Relaxed structures: Ta5Mo4

In Ta5Mo4, one Mo atom in 16 (next to 8 Ta) was replaced by Mn or W. All runs used one cell of 36 atoms, in which the atoms and the lattice relaxed.

Ta5Mo4 (P-3m1), relaxed in r2SCAN:
{"group": "P-3m1", "cell": {"a": 4.564, "c": 8.376}, "sites": [["Mo", "2c", 0, 0, 0.3381], ["Mo", "2d", "1/3", "2/3", 0.8891], ["Ta", "1a", 0, 0, 0], ["Ta", "2d", "1/3", "2/3", 0.218], ["Ta", "2d", "1/3", "2/3", 0.5664]]}

Ta5Mo4 (P-3m1), relaxed in PBEsol:
{"group": "P-3m1", "cell": {"a": 4.53, "c": 8.332}, "sites": [["Mo", "2c", 0, 0, 0.3374], ["Mo", "2d", "1/3", "2/3", 0.889], ["Ta", "1a", 0, 0, 0], ["Ta", "2d", "1/3", "2/3", 0.2181], ["Ta", "2d", "1/3", "2/3", 0.5651]]}

Ta5Mo4 (P-3m1), relaxed in HSE06:
{"group": "P-3m1", "cell": {"a": 4.561, "c": 8.346}, "sites": [["Mo", "2c", 0, 0, 0.3393], ["Mo", "2d", "1/3", "2/3", 0.1109], ["Ta", "1a", 0, 0, 0], ["Ta", "2d", "1/3", "2/3", 0.4318], ["Ta", "2d", "1/3", "2/3", 0.7827]]}

Ta5Mo4 (P-3m1), relaxed in HISS:
{"group": "P-3m1", "cell": {"a": 4.566, "c": 8.312}, "sites": [["Mo", "2c", 0, 0, 0.3407], ["Mo", "2d", "1/3", "2/3", 0.1111], ["Ta", "1a", 0, 0, 0], ["Ta", "2d", "1/3", "2/3", 0.4306], ["Ta", "2d", "1/3", "2/3", 0.7828]]}

Mn substituting for Mo (next to 8 Ta) in Ta5Mo4 (P-3m1), 1 in 16, relaxed in r2SCAN:
{"group": "P3m1", "cell": {"a": 9.094, "c": 8.373}, "sites": [["Mn", "1c", "2/3", "1/3", 0.1112], ["Mo", "1a", 0, 0, 0.8891], ["Mo", "1b", "1/3", "2/3", 0.3382], ["Mo", "1b", "1/3", "2/3", 0.6627], ["Mo", "3d", 0.1667, 0.3334, 0.1109], ["Mo", "3d", 0.3343, 0.1672, 0.6621], ["Mo", "3d", 0.3347, 0.1674, 0.3361], ["Mo", "3d", 0.501, 0.0019, 0.8906], ["Ta", "1a", 0, 0, 0.2165], ["Ta", "1a", 0, 0, 0.5661], ["Ta", "1b", "1/3", "2/3", 0.0018], ["Ta", "1c", "2/3", "1/3", 0.4293], ["Ta", "1c", "2/3", "1/3", 0.7853], ["Ta", "3d", 0.1665, 0.3331, 0.7828], ["Ta", "3d", 0.1669, 0.3337, 0.4333], ["Ta", "3d", 0.3376, 0.1688, 0.0011], ["Ta", "3d", 0.5004, 0.0008, 0.566], ["Ta", "3d", 0.5023, 0.0047, 0.217]]}

Mn substituting for Mo (next to 8 Ta) in Ta5Mo4 (P-3m1), 1 in 16, relaxed in PBEsol:
{"group": "P3m1", "cell": {"a": 9.028, "c": 8.326}, "sites": [["Mn", "1a", 0, 0, 0.8886], ["Mo", "1b", "1/3", "2/3", 0.3367], ["Mo", "1b", "1/3", "2/3", 0.6624], ["Mo", "1c", "2/3", "1/3", 0.111], ["Mo", "3d", 0.0001, 0.5001, 0.889], ["Mo", "3d", 0.1657, 0.3314, 0.1096], ["Mo", "3d", 0.3319, 0.166, 0.6643], ["Mo", "3d", 0.3323, 0.1662, 0.3374], ["Ta", "1a", 0, 0, 0.2149], ["Ta", "1a", 0, 0, 0.5694], ["Ta", "1b", "1/3", "2/3", 0.9985], ["Ta", "1c", "2/3", "1/3", 0.4352], ["Ta", "1c", "2/3", "1/3", 0.783], ["Ta", "3d", 0.0005, 0.5002, 0.5655], ["Ta", "3d", 0.1645, 0.3291, 0.7829], ["Ta", "3d", 0.1663, 0.3325, 0.4351], ["Ta", "3d", 0.3295, 0.1647, 0.9988], ["Ta", "3d", 0.5002, 0.0003, 0.2175]]}

Mn substituting for Mo (next to 8 Ta) in Ta5Mo4 (P-3m1), 1 in 16, relaxed in HSE06:
{"group": "P3m1", "cell": {"a": 9.081, "c": 8.354}, "sites": [["Mn", "1b", "1/3", "2/3", 0.1109], ["Mo", "1a", 0, 0, 0.8892], ["Mo", "1c", "2/3", "1/3", 0.3393], ["Mo", "1c", "2/3", "1/3", 0.6614], ["Mo", "3d", 0.0016, 0.5008, 0.8903], ["Mo", "3d", 0.1671, 0.3342, 0.6614], ["Mo", "3d", 0.1671, 0.3342, 0.3371], ["Mo", "3d", 0.3334, 0.1667, 0.111], ["Ta", "1a", 0, 0, 0.2152], ["Ta", "1a", 0, 0, 0.5683], ["Ta", "1b", "1/3", "2/3", 0.4275], ["Ta", "1b", "1/3", "2/3", 0.7859], ["Ta", "1c", "2/3", "1/3", 0.0025], ["Ta", "3d", 0.0008, 0.5004, 0.5676], ["Ta", "3d", 0.0055, 0.5027, 0.2164], ["Ta", "3d", 0.1692, 0.3384, 0.0009], ["Ta", "3d", 0.3332, 0.1666, 0.7836], ["Ta", "3d", 0.3336, 0.1668, 0.4316]]}

Mn substituting for Mo (next to 8 Ta) in Ta5Mo4 (P-3m1), 1 in 16, relaxed in HISS:
{"group": "P3m1", "cell": {"a": 9.092, "c": 8.324}, "sites": [["Mn", "1b", "1/3", "2/3", 0.8894], ["Mo", "1a", 0, 0, 0.1105], ["Mo", "1c", "2/3", "1/3", 0.3403], ["Mo", "1c", "2/3", "1/3", 0.6596], ["Mo", "3d", 0.0011, 0.5006, 0.1099], ["Mo", "3d", 0.1669, 0.3338, 0.6616], ["Mo", "3d", 0.167, 0.334, 0.3393], ["Mo", "3d", 0.3333, 0.1666, 0.8891], ["Ta", "1a", 0, 0, 0.4295], ["Ta", "1a", 0, 0, 0.7856], ["Ta", "1b", "1/3", "2/3", 0.2142], ["Ta", "1b", "1/3", "2/3", 0.5741], ["Ta", "1c", "2/3", "1/3", 0.9969], ["Ta", "3d", 0.0007, 0.5003, 0.4312], ["Ta", "3d", 0.006, 0.503, 0.7836], ["Ta", "3d", 0.1696, 0.3391, 0.9993], ["Ta", "3d", 0.3334, 0.1667, 0.5698], ["Ta", "3d", 0.3334, 0.1667, 0.2162]]}

W substituting for Mo (next to 8 Ta) in Ta5Mo4 (P-3m1), 1 in 16, relaxed in r2SCAN:
{"group": "P3m1", "cell": {"a": 9.132, "c": 8.377}, "sites": [["Mo", "1a", 0, 0, 0.889], ["Mo", "1c", "2/3", "1/3", 0.3383], ["Mo", "1c", "2/3", "1/3", 0.6622], ["Mo", "3d", 0.0004, 0.5002, 0.8895], ["Mo", "3d", 0.1666, 0.3332, 0.6617], ["Mo", "3d", 0.167, 0.334, 0.3378], ["Mo", "3d", 0.3334, 0.1667, 0.1108], ["Ta", "1a", 0, 0, 0.2184], ["Ta", "1a", 0, 0, 0.5661], ["Ta", "1b", "1/3", "2/3", 0.4345], ["Ta", "1b", "1/3", "2/3", 0.7816], ["Ta", "1c", "2/3", "1/3", 0.9997], ["Ta", "3d", 0.1663, 0.3326, 0.9998], ["Ta", "3d", 0.3331, 0.1666, 0.4336], ["Ta", "3d", 0.3334, 0.1667, 0.7818], ["Ta", "3d", 0.5001, 0.0001, 0.5666], ["Ta", "3d", 0.5004, 0.0008, 0.2182], ["W", "1b", "1/3", "2/3", 0.1105]]}

W substituting for Mo (next to 8 Ta) in Ta5Mo4 (P-3m1), 1 in 16, relaxed in PBEsol:
{"group": "P3m1", "cell": {"a": 9.061, "c": 8.337}, "sites": [["Mo", "1a", 0, 0, 0.8889], ["Mo", "1c", "2/3", "1/3", 0.3377], ["Mo", "1c", "2/3", "1/3", 0.6628], ["Mo", "3d", 0.0003, 0.5002, 0.8893], ["Mo", "3d", 0.1666, 0.3332, 0.6624], ["Mo", "3d", 0.1669, 0.3339, 0.3372], ["Mo", "3d", 0.3334, 0.1667, 0.111], ["Ta", "1a", 0, 0, 0.2186], ["Ta", "1a", 0, 0, 0.5649], ["Ta", "1b", "1/3", "2/3", 0.4357], ["Ta", "1b", "1/3", "2/3", 0.7814], ["Ta", "1c", "2/3", "1/3", 0.9997], ["Ta", "3d", 0.1663, 0.3326, 0.9998], ["Ta", "3d", 0.3332, 0.1666, 0.4349], ["Ta", "3d", 0.3334, 0.1667, 0.7817], ["Ta", "3d", 0.5001, 0.0001, 0.5653], ["Ta", "3d", 0.5004, 0.0008, 0.2184], ["W", "1b", "1/3", "2/3", 0.1107]]}

W substituting for Mo (next to 8 Ta) in Ta5Mo4 (P-3m1), 1 in 16, relaxed in HSE06:
{"group": "P3m1", "cell": {"a": 9.128, "c": 8.343}, "sites": [["Mo", "1b", "1/3", "2/3", 0.3388], ["Mo", "1b", "1/3", "2/3", 0.6606], ["Mo", "1c", "2/3", "1/3", 0.1111], ["Mo", "3d", 0, 0.5, 0.8891], ["Mo", "3d", 0.1664, 0.3327, 0.1105], ["Mo", "3d", 0.3324, 0.1662, 0.6611], ["Mo", "3d", 0.3335, 0.1667, 0.3394], ["Ta", "1a", 0, 0, 0.2179], ["Ta", "1a", 0, 0, 0.5668], ["Ta", "1b", "1/3", "2/3", 0.0005], ["Ta", "1c", "2/3", "1/3", 0.4323], ["Ta", "1c", "2/3", "1/3", 0.7821], ["Ta", "3d", 0.0001, 0.5, 0.2175], ["Ta", "3d", 0.1667, 0.3335, 0.4315], ["Ta", "3d", 0.1673, 0.3346, 0.7824], ["Ta", "3d", 0.3345, 0.1673, 0.0002], ["Ta", "3d", 0.5001, 0.0002, 0.5683], ["W", "1a", 0, 0, 0.8894]]}

W substituting for Mo (next to 8 Ta) in Ta5Mo4 (P-3m1), 1 in 16, relaxed in HISS:
{"group": "P3m1", "cell": {"a": 9.137, "c": 8.313}, "sites": [["Mo", "1a", 0, 0, 0.1114], ["Mo", "1c", "2/3", "1/3", 0.3398], ["Mo", "1c", "2/3", "1/3", 0.6591], ["Mo", "3d", 0.0008, 0.5004, 0.1105], ["Mo", "3d", 0.1666, 0.3332, 0.3409], ["Mo", "3d", 0.1673, 0.3346, 0.6599], ["Mo", "3d", 0.3333, 0.1667, 0.889], ["Ta", "1a", 0, 0, 0.4313], ["Ta", "1a", 0, 0, 0.7823], ["Ta", "1b", "1/3", "2/3", 0.218], ["Ta", "1b", "1/3", "2/3", 0.5675], ["Ta", "1c", "2/3", "1/3", 0.0005], ["Ta", "3d", 0.166, 0.332, 0.0003], ["Ta", "3d", 0.3331, 0.1665, 0.5696], ["Ta", "3d", 0.3335, 0.1667, 0.2174], ["Ta", "3d", 0.5001, 0.0002, 0.4302], ["Ta", "3d", 0.5007, 0.0014, 0.7825], ["W", "1b", "1/3", "2/3", 0.8892]]}
